Relaxed structures from a DFT study of Se on W's site at the top of the slip by 1/2[11-1] on (112) in W (Im-3m)

They can include metastable forms and reference structures, such as a clean host or a free molecule. Learned potentials proposed many of the starting structures, and made any amorphous part.

A guest at one site (SeW101), relaxed in r2SCAN with the slip held:
102
Lattice="0 -8.9631 0 8.2331 4.4815 0 0.6495 -2.2408 22.1807" pbc="T T T"
W 0.916 -6.722 0.549
W 0.916 -2.241 0.547
W 3.659 -2.241 0.549
W 6.403 -2.241 0.548
W 6.404 2.241 0.549
W 3.658 -6.723 0.55
W 1.828 -4.481 1.846
W 4.575 -4.482 1.844
W 7.319 -4.482 1.846
W 1.831 -0.001 1.846
W 4.573 0 1.845
W 7.317 0 1.845
W 2.745 -6.723 3.141
W 2.745 -2.24 3.14
W 5.488 -2.239 3.139
W 8.233 -2.24 3.138
W 5.489 2.239 3.14
W 8.232 2.24 3.138
W 0.921 -8.963 4.436
W 0.915 -4.482 4.439
W 3.656 -4.482 4.431
W 6.404 -4.482 4.438
W 3.655 0 4.44
W 6.404 0 4.438
W 1.83 -6.725 5.74
W 4.572 -6.728 5.729
W 1.829 -2.238 5.74
W 4.572 -2.235 5.728
W 7.32 -2.239 5.719
W 7.32 2.239 5.72
W 2.755 -4.482 7.008
W 5.477 -4.481 7
W 8.208 -4.48 6.989
W 5.5 0 7.01
W 8.246 -0.001 7.019
W 2.745 -0.001 7.074
W 0.914 -6.724 8.314
W 3.673 -6.7 8.316
W 3.67 -2.263 8.313
W 0.909 -2.237 8.315
W 6.394 -2.246 8.302
W 6.395 2.246 8.303
Se 1.75 -8.964 9.532
W 1.873 -4.483 9.583
W 4.592 -4.48 9.607
W 7.269 -4.479 9.576
W 4.665 -0.001 9.578
W 7.295 -0.002 9.597
W 1.543 -6.744 11.072
W 4.324 -6.689 11.111
W 4.324 -2.27 11.111
W 1.549 -2.223 11.07
W 7.053 -2.237 11.095
W 7.058 2.237 11.095
W 2.482 -8.963 12.326
W 2.478 -4.482 12.368
W 5.227 -4.481 12.393
W 7.953 -4.483 12.413
W 5.213 0.001 12.356
W 7.988 0 12.375
W 0.652 -6.723 13.669
W 3.392 -6.722 13.675
W 6.137 -6.728 13.684
W 0.653 -2.24 13.669
W 3.393 -2.241 13.676
W 6.137 -2.235 13.685
W 1.564 -8.963 14.946
W 4.3 0 14.94
W 1.568 -4.481 14.953
W 4.31 -4.482 14.96
W 7.055 -4.481 14.967
W 7.056 0 14.951
W 2.478 -6.722 16.248
W 2.479 -2.242 16.248
W 5.223 -6.725 16.253
W 5.223 -2.238 16.253
W 7.969 -2.239 16.255
W 7.969 2.238 16.254
W 0.651 -8.963 17.546
W 3.394 -8.963 17.545
W 0.649 -4.482 17.546
W 3.394 -4.482 17.546
W 6.139 -4.482 17.549
W 6.137 0 17.544
W 1.564 -6.723 18.843
W 4.308 -6.723 18.843
W 7.054 -6.722 18.844
W 1.565 -2.24 18.842
W 4.308 -2.24 18.843
W 7.054 -2.241 18.845
W 2.48 -8.963 20.138
W 2.479 -4.482 20.139
W 5.222 -4.483 20.138
W 7.968 -4.482 20.138
W 5.224 0 20.137
W 7.967 0 20.137
W 0.65 -6.723 21.435
W 3.394 -6.722 21.434
W 6.138 -6.723 21.434
W 0.651 -2.24 21.435
W 3.394 -2.24 21.434
W 6.137 -2.241 21.435

A guest at one site (SeW101), relaxed in r2SCAN with the slip held:
102
Lattice="0 -8.9631 0 8.2331 4.4815 0 0.6495 -2.2408 22.1807" pbc="T T T"
W 0.918 -6.723 0.546
W 3.659 -6.722 0.544
W 0.913 -2.241 0.545
W 3.66 -2.241 0.543
W 6.401 -2.241 0.544
W 6.405 2.242 0.546
W 1.83 -4.481 1.84
W 4.572 -4.485 1.836
W 7.32 -4.483 1.834
W 1.83 0 1.84
W 4.572 0.004 1.837
W 7.32 0.001 1.835
W 2.738 -6.723 3.146
W 2.744 -2.241 3.127
W 5.492 -2.24 3.134
W 8.233 -2.24 3.123
W 5.49 2.241 3.135
W 8.236 2.241 3.133
W 0.914 -8.962 4.432
W 0.913 -4.483 4.431
W 3.664 -4.48 4.419
W 6.4 -4.483 4.414
W 3.664 -0.002 4.419
W 6.4 0.003 4.414
W 1.825 -6.723 5.737
W 4.578 -6.722 5.718
W 1.845 -2.241 5.711
W 4.564 -2.24 5.715
W 7.307 -2.241 5.697
W 7.324 2.241 5.723
W 2.752 -4.473 6.99
W 5.493 -4.471 6.993
W 8.22 -4.495 6.991
W 2.753 -0.01 6.989
W 5.493 -0.009 6.995
W 8.22 0.015 6.99
W 3.696 -6.723 8.29
W 0.907 -2.239 8.287
W 3.672 -2.243 8.299
W 6.376 -2.24 8.296
W 6.375 2.242 8.3
Se 0.929 -6.723 8.441
W 1.858 -9.006 9.586
W 4.568 -4.478 9.594
W 7.298 -4.509 9.586
W 1.848 -4.441 9.585
W 4.572 -0.004 9.594
W 7.301 0.032 9.586
W 1.6 -6.722 11.086
W 4.3 -6.724 11.103
W 1.568 -2.244 11.095
W 4.313 -2.24 11.092
W 7.001 -2.237 11.13
W 7.069 2.24 11.088
W 2.476 -8.958 12.373
W 2.479 -4.488 12.372
W 5.224 -4.485 12.384
W 7.971 -4.477 12.377
W 5.223 0.005 12.385
W 7.969 -0.003 12.379
W 0.652 -6.721 13.663
W 3.395 -6.723 13.676
W 6.14 -6.722 13.68
W 0.649 -2.241 13.68
W 3.39 -2.241 13.676
W 6.137 -2.241 13.679
W 1.564 -8.961 14.958
W 1.564 -4.484 14.959
W 4.308 -4.481 14.961
W 7.054 -4.481 14.96
W 4.307 0 14.96
W 7.054 -0.002 14.962
W 2.477 -6.722 16.25
W 2.479 -2.24 16.25
W 5.225 -6.722 16.252
W 5.223 -2.242 16.253
W 7.967 -2.241 16.254
W 7.969 2.241 16.254
W 0.65 -8.964 17.548
W 3.395 -8.963 17.548
W 0.649 -4.481 17.548
W 3.393 -4.483 17.549
W 6.138 -4.482 17.548
W 6.137 0 17.548
W 1.565 -6.723 18.841
W 4.308 -6.722 18.842
W 7.053 -6.722 18.841
W 1.565 -2.241 18.841
W 4.308 -2.241 18.841
W 7.054 -2.241 18.842
W 2.478 -8.963 20.136
W 2.479 -4.481 20.137
W 5.223 -4.482 20.136
W 7.969 -4.481 20.137
W 5.222 0 20.138
W 7.968 0 20.135
W 0.649 -6.723 21.43
W 3.393 -6.721 21.429
W 6.14 -6.722 21.429
W 0.65 -2.24 21.43
W 3.394 -2.242 21.429
W 6.138 -2.241 21.429

A guest at one site (SeW101), relaxed in r2SCAN with the slip held:
102
Lattice="0 -8.9631 0 8.2331 4.4815 0 0.6495 -2.2408 22.1807" pbc="T T T"
W 0.916 -6.721 0.558
W 3.661 -6.722 0.563
W 0.916 -2.241 0.558
W 3.66 -2.241 0.562
W 6.401 -2.238 0.559
W 6.402 2.237 0.559
W 1.826 0 1.843
W 1.831 -4.481 1.856
W 4.574 -4.482 1.852
W 7.323 -4.481 1.858
W 4.57 0 1.867
W 7.321 0 1.859
W 5.496 -2.247 3.14
W 8.228 -2.241 3.137
W 5.496 2.247 3.14
W 8.229 2.241 3.137
W 2.742 -6.721 3.152
W 2.742 -2.242 3.151
W 0.903 -8.964 4.431
W 0.917 -4.481 4.45
W 3.667 -4.482 4.437
W 6.392 -4.481 4.444
W 3.67 0 4.41
W 6.405 0 4.445
W 1.816 -6.702 5.726
W 4.583 -6.71 5.728
W 1.818 -2.261 5.725
W 4.582 -2.254 5.727
W 7.323 -2.244 5.734
W 7.321 2.244 5.733
W 2.746 -4.481 7.026
W 5.503 -4.481 7.016
W 8.216 -4.481 7.011
Se 2.747 -0.001 7.041
W 5.501 0 7.015
W 8.219 0 7.011
W 0.9 -6.685 8.322
W 3.678 -6.709 8.328
W 0.896 -2.278 8.321
W 3.68 -2.255 8.331
W 6.4 -2.226 8.319
W 6.401 2.227 8.32
W 1.82 -8.962 9.573
W 1.805 -4.483 9.62
W 4.593 -4.482 9.588
W 7.336 -4.479 9.597
W 4.58 -0.002 9.645
W 7.309 -0.001 9.606
W 1.567 -6.745 11.107
W 4.304 -6.699 11.112
W 4.305 -2.265 11.115
W 7.052 -2.254 11.113
W 1.575 -2.22 11.106
W 7.049 2.256 11.112
W 2.485 -8.964 12.378
W 2.469 -4.482 12.404
W 5.222 -4.482 12.403
W 7.964 -4.482 12.399
W 5.224 0.001 12.372
W 7.976 0 12.385
W 0.648 -6.726 13.694
W 3.394 -6.725 13.694
W 6.138 -6.724 13.696
W 0.649 -2.238 13.693
W 3.396 -2.237 13.694
W 6.138 -2.24 13.695
W 1.565 -8.964 14.975
W 1.566 -4.481 14.975
W 4.309 -4.482 14.978
W 7.053 -4.483 14.977
W 4.308 0 14.975
W 7.052 0.001 14.97
W 2.478 -6.722 16.27
W 5.224 -6.722 16.269
W 2.477 -2.242 16.27
W 5.225 -2.24 16.27
W 7.968 -2.24 16.27
W 7.969 2.24 16.27
W 0.649 -8.963 17.563
W 3.395 -8.962 17.561
W 0.648 -4.482 17.562
W 3.393 -4.482 17.563
W 6.138 -4.482 17.565
W 6.14 0 17.563
W 1.565 -6.723 18.858
W 4.309 -6.723 18.858
W 7.053 -6.723 18.857
W 1.566 -2.24 18.858
W 4.308 -2.239 18.856
W 7.052 -2.241 18.859
W 2.479 -8.964 20.153
W 2.479 -4.481 20.151
W 5.222 -4.483 20.151
W 7.969 -4.483 20.153
W 5.222 0.001 20.151
W 7.969 0.001 20.151
W 0.65 -6.722 21.447
W 3.393 -6.722 21.449
W 6.138 -6.722 21.447
W 0.647 -2.241 21.447
W 3.397 -2.241 21.449
W 6.139 -2.241 21.444

A guest at one site (SeW101), relaxed in r2SCAN with the slip held:
102
Lattice="0 -8.9631 0 8.2331 4.4815 0 0.6495 -2.2408 22.1807" pbc="T T T"
W 3.672 -6.723 0.545
W 0.915 -2.241 0.545
W 3.68 -2.241 0.542
W 6.39 -2.24 0.545
W 6.383 2.241 0.548
Se 0.916 -6.723 0.568
W 1.844 -4.46 1.844
W 4.569 -4.486 1.841
W 7.307 -4.496 1.847
W 1.845 -0.023 1.843
W 4.569 0.004 1.841
W 7.308 0.015 1.848
W 2.739 -2.241 3.123
W 5.485 -2.24 3.127
W 8.226 -2.24 3.149
W 5.5 2.241 3.133
W 8.224 2.24 3.136
W 2.758 -6.723 3.153
W 0.916 -8.964 4.42
W 0.917 -4.48 4.421
W 3.663 -4.481 4.433
W 6.399 -4.486 4.43
W 3.662 -0.001 4.434
W 6.399 0.004 4.431
W 1.832 -6.722 5.728
W 4.57 -6.722 5.715
W 1.829 -2.241 5.715
W 4.573 -2.24 5.712
W 7.321 -2.241 5.708
W 7.318 2.241 5.722
W 2.744 -4.481 7.001
W 5.49 -4.478 7
W 8.233 -4.481 6.997
W 2.744 -0.001 7.002
W 5.49 -0.003 7
W 8.233 -0.001 6.997
W 0.912 -6.722 8.293
W 3.664 -6.722 8.297
W 0.915 -2.241 8.297
W 3.657 -2.241 8.299
W 6.404 -2.24 8.301
W 6.404 2.24 8.297
W 1.831 -8.962 9.586
W 1.83 -4.481 9.587
W 4.572 -4.481 9.588
W 7.319 -4.481 9.589
W 4.575 -0.003 9.59
W 7.317 0 9.59
W 1.563 -6.721 11.096
W 4.305 -6.721 11.094
W 1.566 -2.24 11.094
W 4.311 -2.242 11.094
W 7.052 -2.241 11.096
W 7.055 2.239 11.093
W 2.48 -8.963 12.381
W 2.479 -4.482 12.385
W 5.224 -4.483 12.384
W 7.968 -4.482 12.385
W 5.221 0 12.386
W 7.969 0.001 12.387
W 0.65 -6.723 13.684
W 3.393 -6.721 13.683
W 6.138 -6.722 13.682
W 0.65 -2.24 13.682
W 3.394 -2.243 13.682
W 6.138 -2.241 13.683
W 1.569 -8.963 14.965
W 1.562 -4.481 14.966
W 4.309 -4.481 14.965
W 7.051 -4.481 14.965
W 4.309 0 14.962
W 7.052 0 14.965
W 2.48 -6.722 16.261
W 5.222 -6.725 16.258
W 2.479 -2.241 16.26
W 5.222 -2.238 16.258
W 7.969 -2.24 16.255
W 7.969 2.241 16.256
W 0.647 -8.963 17.542
W 3.393 -4.481 17.549
W 3.39 -8.963 17.563
W 0.651 -4.481 17.557
W 6.141 -4.482 17.555
W 6.141 0 17.559
W 4.314 -6.718 18.838
W 7.05 -6.723 18.837
W 4.314 -2.245 18.838
W 7.05 -2.24 18.837
W 1.563 -6.721 18.85
W 1.563 -2.242 18.851
W 2.485 -8.963 20.124
W 2.49 -4.482 20.134
W 5.213 -4.482 20.138
W 7.954 -4.481 20.117
W 5.225 0 20.143
W 7.973 0 20.149
W 0.636 -6.702 21.427
W 3.404 -6.707 21.421
W 6.142 -6.718 21.428
W 0.636 -2.261 21.426
W 3.404 -2.256 21.422
W 6.142 -2.244 21.428

A guest at one site (SeW101), relaxed in r2SCAN with the slip held:
102
Lattice="0 -8.9631 0 8.2331 4.4815 0 0.6495 -2.2408 22.1807" pbc="T T T"
W 0.929 -6.743 0.556
W 3.655 -6.717 0.554
W 6.393 -2.255 0.561
W 0.929 -2.221 0.556
W 3.655 -2.246 0.554
W 6.393 2.256 0.561
W 4.586 -4.481 1.845
W 7.309 -4.482 1.849
W 1.824 0 1.834
W 4.57 0 1.84
W 1.843 -4.482 1.866
W 7.311 0 1.859
W 2.747 -6.723 3.146
W 2.749 -2.24 3.145
W 5.484 -2.246 3.143
W 8.234 -2.242 3.133
W 5.483 2.244 3.144
W 8.236 2.243 3.133
W 0.915 -8.963 4.426
W 0.917 -4.481 4.44
W 3.655 -4.481 4.426
W 6.403 -4.482 4.433
W 3.656 0 4.424
W 6.407 0 4.42
W 1.829 -6.722 5.727
W 4.575 -6.725 5.725
W 1.828 -2.24 5.727
W 4.576 -2.238 5.725
W 7.318 -2.241 5.723
W 7.318 2.241 5.723
W 2.746 -4.483 7.003
W 5.488 -4.482 7.003
W 8.235 -4.482 7.003
W 2.746 0 7.005
W 5.489 0.001 7.007
W 8.228 0 7.003
W 0.914 -6.722 8.303
W 3.658 -6.722 8.308
W 0.916 -2.242 8.304
W 3.66 -2.242 8.305
W 6.404 -2.241 8.306
W 6.403 2.243 8.307
W 1.831 -8.966 9.592
W 1.827 -4.481 9.593
W 4.57 -4.479 9.594
W 7.319 -4.481 9.591
W 4.577 -0.002 9.592
W 7.32 0.001 9.596
W 1.562 -6.723 11.099
W 4.306 -6.721 11.103
W 1.564 -2.242 11.104
W 4.313 -2.243 11.101
W 7.056 -2.241 11.102
W 7.052 2.244 11.103
W 2.479 -8.965 12.387
W 2.479 -4.481 12.389
W 5.223 -4.481 12.39
W 7.967 -4.481 12.391
W 5.224 -0.001 12.387
W 7.968 0 12.391
W 0.654 -6.723 13.691
W 3.394 -6.724 13.687
W 6.137 -6.723 13.69
W 0.648 -2.241 13.692
W 3.394 -2.24 13.691
W 6.136 -2.24 13.692
W 1.565 -8.963 14.972
W 1.565 -4.481 14.972
W 4.307 -4.484 14.97
W 7.054 -4.482 14.967
W 4.308 0.003 14.97
W 7.054 0 14.968
W 2.475 -6.722 16.275
W 5.226 -6.722 16.27
W 2.479 -2.24 16.261
W 5.227 -2.241 16.269
W 7.966 -2.241 16.255
W 7.968 2.241 16.268
W 6.134 -4.482 17.55
W 6.135 0.001 17.549
W 0.647 -8.965 17.562
W 3.399 -8.967 17.551
W 0.648 -4.48 17.562
W 3.399 -4.477 17.551
W 1.571 -6.722 18.835
W 1.574 -2.24 18.846
W 7.039 -2.24 18.829
W 4.312 -6.723 18.855
W 7.058 -6.722 18.861
W 4.297 -2.241 18.85
W 2.489 -8.978 20.134
W 2.49 -4.468 20.134
W 5.228 -4.477 20.14
W 7.954 -4.501 20.139
W 5.228 -0.005 20.141
W 7.953 0.021 20.139
Se 0.649 -6.722 21.438
W 3.408 -6.723 21.437
W 6.118 -6.722 21.441
W 0.65 -2.241 21.438
W 3.414 -2.241 21.435
W 6.124 -2.241 21.439
